Relaxed surfaces of Ge6PdCu47 (P1)

Miller indices refer to the conventional cell with roughly a = 7.7 Å, b = 7.7 Å, c = 12.7 Å, alpha = 89.8°, beta = 95.2°, gamma = 119.9°. A slab's termination, or an adsorbate's site, needn't be the most stable one. Unless it was free, the lattice is the bulk crystal's, which may come from another functional.

A (001) slab with H added as an adsorbate (Cu47Ge6HPd), relaxed in r2SCAN with the first 36 atoms held:
55
Lattice="7.6613 0 0 3.8278 6.6543 0 0 0 24.8271" pbc="T T F"
Ge 3.813 0.86 5.859
Ge 7.643 3.078 5.852
Ge 3.812 5.297 5.861
Cu 1.262 0.862 5.959
Cu 6.369 0.864 5.958
Cu 2.537 3.082 5.958
Cu 5.093 3.08 5.96
Cu 6.367 5.3 5.963
Cu 8.921 5.299 5.962
Cu 2.547 1.606 8.058
Cu 5.093 1.605 8.058
Cu 7.651 1.617 8.057
Cu 3.82 3.835 8.06
Cu 6.379 3.824 8.061
Cu 8.92 3.823 8.058
Cu 5.09 6.042 8.065
Cu 10.207 6.043 8.059
Cu 7.649 6.053 8.063
Cu 2.549 0.133 10.112
Cu 5.099 0.133 10.114
Cu 7.651 0.136 10.108
Cu 3.821 2.348 10.102
Cu 6.378 2.347 10.105
Cu 8.926 2.349 10.106
Cu 5.096 4.566 10.114
Cu 7.655 4.568 10.109
Cu 10.207 4.57 10.102
Cu 1.269 0.867 12.164
Cu 3.825 0.866 12.174
Cu 6.377 0.871 12.171
Cu 2.543 3.086 12.156
Cu 5.095 3.08 12.16
Cu 7.652 3.083 12.164
Cu 3.82 5.307 12.161
Cu 6.382 5.303 12.166
Cu 8.93 5.303 12.171
Cu 2.536 1.604 14.169
Cu 5.104 1.623 14.214
Cu 7.646 1.592 14.219
Cu 3.826 3.82 14.202
Cu 6.394 3.818 14.211
Cu 8.928 3.822 14.184
Cu 5.096 6.032 14.226
Cu 7.651 6.038 14.191
Cu 10.212 6.042 14.195
Cu 5.124 0.14 16.276
Cu 2.574 0.162 16.293
Ge 3.787 2.319 16.327
Cu 8.938 2.354 16.275
Cu 10.192 4.575 16.295
Ge 7.683 0.105 16.424
Cu 6.435 2.273 16.398
Ge 7.731 4.607 16.359
Pd 5.158 4.499 16.535
H 5.788 3.323 17.584

A (001) slab with H added as an adsorbate (Cu47Ge6HPd), relaxed in r2SCAN with the first 36 atoms held:
55
Lattice="7.6613 0 0 3.8278 6.6543 0 0 0 24.8271" pbc="T T F"
Ge 7.664 0.142 5.914
Ge 3.824 2.357 5.916
Pd 5.109 4.57 5.925
Ge 7.663 4.571 5.913
Cu 5.108 0.134 6.024
Cu 2.586 0.192 6.015
Cu 6.411 2.294 6.018
Cu 8.937 2.354 6.023
Cu 10.148 4.575 6.02
Cu 2.553 1.617 8.122
Cu 5.096 1.613 8.108
Cu 7.66 1.599 8.12
Cu 3.812 3.823 8.122
Cu 6.387 3.817 8.118
Cu 8.923 3.827 8.122
Cu 7.654 6.036 8.107
Cu 10.217 6.047 8.111
Cu 5.103 6.057 8.119
Cu 1.269 0.867 10.163
Cu 3.825 0.866 10.153
Cu 6.377 0.871 10.156
Cu 2.543 3.086 10.171
Cu 5.095 3.08 10.167
Cu 7.652 3.083 10.163
Cu 3.82 5.307 10.167
Cu 6.382 5.303 10.161
Cu 8.93 5.303 10.156
Cu 2.549 0.133 12.215
Cu 5.099 0.133 12.213
Cu 7.651 0.136 12.219
Cu 3.821 2.348 12.225
Cu 6.378 2.347 12.222
Cu 8.926 2.349 12.221
Cu 5.096 4.566 12.214
Cu 7.655 4.568 12.218
Cu 10.207 4.57 12.226
Cu 7.648 6.031 14.22
Cu 5.104 6.054 14.23
Cu 10.192 6.054 14.236
Cu 2.556 1.621 14.274
Cu 5.081 1.621 14.274
Cu 7.65 1.609 14.253
Cu 6.368 3.806 14.276
Cu 8.929 3.805 14.28
Cu 3.819 3.857 14.261
Cu 6.353 5.301 16.328
Cu 8.933 5.299 16.329
Ge 3.813 0.803 16.394
Cu 1.278 0.91 16.351
Cu 6.355 0.91 16.351
Cu 2.565 3.113 16.449
Cu 5.065 3.108 16.449
Ge 3.814 5.416 16.374
Ge 7.642 3.096 16.471
H 3.814 3.128 17.526

A (001) slab with H added as an adsorbate (Cu47Ge6HPd), relaxed in r2SCAN with the first 36 atoms held:
55
Lattice="7.6613 0 0 3.8278 6.6543 0 0 0 24.8271" pbc="T T F"
Ge 3.813 0.86 5.859
Ge 7.643 3.078 5.852
Ge 3.812 5.297 5.861
Cu 1.262 0.862 5.959
Cu 6.369 0.864 5.958
Cu 2.537 3.082 5.958
Cu 5.093 3.08 5.96
Cu 6.367 5.3 5.963
Cu 8.921 5.299 5.962
Cu 2.547 1.606 8.058
Cu 5.093 1.605 8.058
Cu 7.651 1.617 8.057
Cu 3.82 3.835 8.06
Cu 6.379 3.824 8.061
Cu 8.92 3.823 8.058
Cu 5.09 6.042 8.065
Cu 10.207 6.043 8.059
Cu 7.649 6.053 8.063
Cu 2.549 0.133 10.112
Cu 5.099 0.133 10.114
Cu 7.651 0.136 10.108
Cu 3.821 2.348 10.102
Cu 6.378 2.347 10.105
Cu 8.926 2.349 10.106
Cu 5.096 4.566 10.114
Cu 7.655 4.568 10.109
Cu 10.207 4.57 10.102
Cu 1.269 0.867 12.164
Cu 3.825 0.866 12.174
Cu 6.377 0.871 12.171
Cu 2.543 3.086 12.156
Cu 5.095 3.08 12.16
Cu 7.652 3.083 12.164
Cu 3.82 5.307 12.161
Cu 6.382 5.303 12.166
Cu 8.93 5.303 12.171
Cu 2.548 1.611 14.187
Cu 5.1 1.614 14.21
Cu 7.659 1.598 14.19
Cu 3.824 3.818 14.204
Cu 6.379 3.826 14.208
Cu 8.927 3.823 14.187
Cu 5.096 6.044 14.212
Cu 7.648 6.032 14.211
Cu 10.216 6.042 14.209
Cu 5.101 0.126 16.297
Cu 2.576 0.178 16.312
Cu 6.408 2.285 16.312
Cu 8.933 2.344 16.282
Cu 10.144 4.566 16.308
Ge 7.646 0.138 16.404
Ge 3.817 2.331 16.383
Ge 7.668 4.56 16.392
Pd 5.103 4.554 16.504
H 5.11 4.568 18.076

A (001) slab with CO added as an adsorbate (CCu47Ge6OPd), relaxed in r2SCAN with the first 36 atoms held:
56
Lattice="7.6613 0 0 3.8278 6.6543 0 0 0 24.8271" pbc="T T F"
Ge 3.813 0.86 5.859
Ge 7.643 3.078 5.852
Ge 3.812 5.297 5.861
Cu 1.262 0.862 5.959
Cu 6.369 0.864 5.958
Cu 2.537 3.082 5.958
Cu 5.093 3.08 5.96
Cu 6.367 5.3 5.963
Cu 8.921 5.299 5.962
Cu 2.547 1.606 8.058
Cu 5.093 1.605 8.058
Cu 7.651 1.617 8.057
Cu 3.82 3.835 8.06
Cu 6.379 3.824 8.061
Cu 8.92 3.823 8.058
Cu 5.09 6.042 8.065
Cu 10.207 6.043 8.059
Cu 7.649 6.053 8.063
Cu 2.549 0.133 10.112
Cu 5.099 0.133 10.114
Cu 7.651 0.136 10.108
Cu 3.821 2.348 10.102
Cu 6.378 2.347 10.105
Cu 8.926 2.349 10.106
Cu 5.096 4.566 10.114
Cu 7.655 4.568 10.109
Cu 10.207 4.57 10.102
Cu 1.269 0.867 12.164
Cu 3.825 0.866 12.174
Cu 6.377 0.871 12.171
Cu 2.543 3.086 12.156
Cu 5.095 3.08 12.16
Cu 7.652 3.083 12.164
Cu 3.82 5.307 12.161
Cu 6.382 5.303 12.166
Cu 8.93 5.303 12.171
Cu 2.546 1.605 14.169
Cu 5.107 1.604 14.195
Cu 7.663 1.6 14.171
Cu 3.851 3.815 14.243
Cu 8.936 3.818 14.168
Cu 5.087 6.019 14.248
Cu 7.655 6.036 14.195
Cu 10.21 6.039 14.191
Cu 6.373 3.843 14.251
Cu 5.106 0.117 16.295
Cu 2.578 0.163 16.278
Ge 7.637 0.153 16.345
Ge 3.808 2.295 16.331
Cu 6.411 2.281 16.277
Cu 8.94 2.339 16.266
Ge 7.714 4.556 16.341
Cu 10.167 4.563 16.275
Pd 5.12 4.541 16.707
C 5.113 4.53 18.644
O 5.103 4.514 19.781

A (001) slab with CO added as an adsorbate (CCu47Ge6OPd), relaxed in r2SCAN with the first 36 atoms held:
56
Lattice="7.6613 0 0 3.8278 6.6543 0 0 0 24.8271" pbc="T T F"
Ge 7.664 0.142 5.914
Ge 3.824 2.357 5.916
Pd 5.109 4.57 5.925
Ge 7.663 4.571 5.913
Cu 5.108 0.134 6.024
Cu 2.586 0.192 6.015
Cu 6.411 2.294 6.018
Cu 8.937 2.354 6.023
Cu 10.148 4.575 6.02
Cu 2.553 1.617 8.122
Cu 5.096 1.613 8.108
Cu 7.66 1.599 8.12
Cu 3.812 3.823 8.122
Cu 6.387 3.817 8.118
Cu 8.923 3.827 8.122
Cu 7.654 6.036 8.107
Cu 10.217 6.047 8.111
Cu 5.103 6.057 8.119
Cu 1.269 0.867 10.163
Cu 3.825 0.866 10.153
Cu 6.377 0.871 10.156
Cu 2.543 3.086 10.171
Cu 5.095 3.08 10.167
Cu 7.652 3.083 10.163
Cu 3.82 5.307 10.167
Cu 6.382 5.303 10.161
Cu 8.93 5.303 10.156
Cu 2.549 0.133 12.215
Cu 5.099 0.133 12.213
Cu 7.651 0.136 12.219
Cu 3.821 2.348 12.225
Cu 6.378 2.347 12.222
Cu 8.926 2.349 12.221
Cu 5.096 4.566 12.214
Cu 7.655 4.568 12.218
Cu 10.207 4.57 12.226
Cu 5.106 1.612 14.229
Cu 3.824 3.831 14.23
Cu 6.374 3.833 14.228
Cu 8.93 3.835 14.242
Cu 7.655 6.05 14.236
Cu 10.201 6.048 14.238
Cu 2.537 1.585 14.302
Cu 7.683 1.621 14.302
Cu 5.078 6.07 14.292
Cu 6.377 0.871 16.323
Cu 2.544 3.102 16.323
Cu 5.099 3.092 16.331
Cu 6.379 5.311 16.317
Ge 3.875 0.874 16.384
Ge 7.629 3.135 16.389
Ge 3.793 5.275 16.384
Cu 8.926 5.313 16.353
Cu 1.278 0.877 16.636
C 1.271 0.865 18.508
O 1.256 0.854 19.643
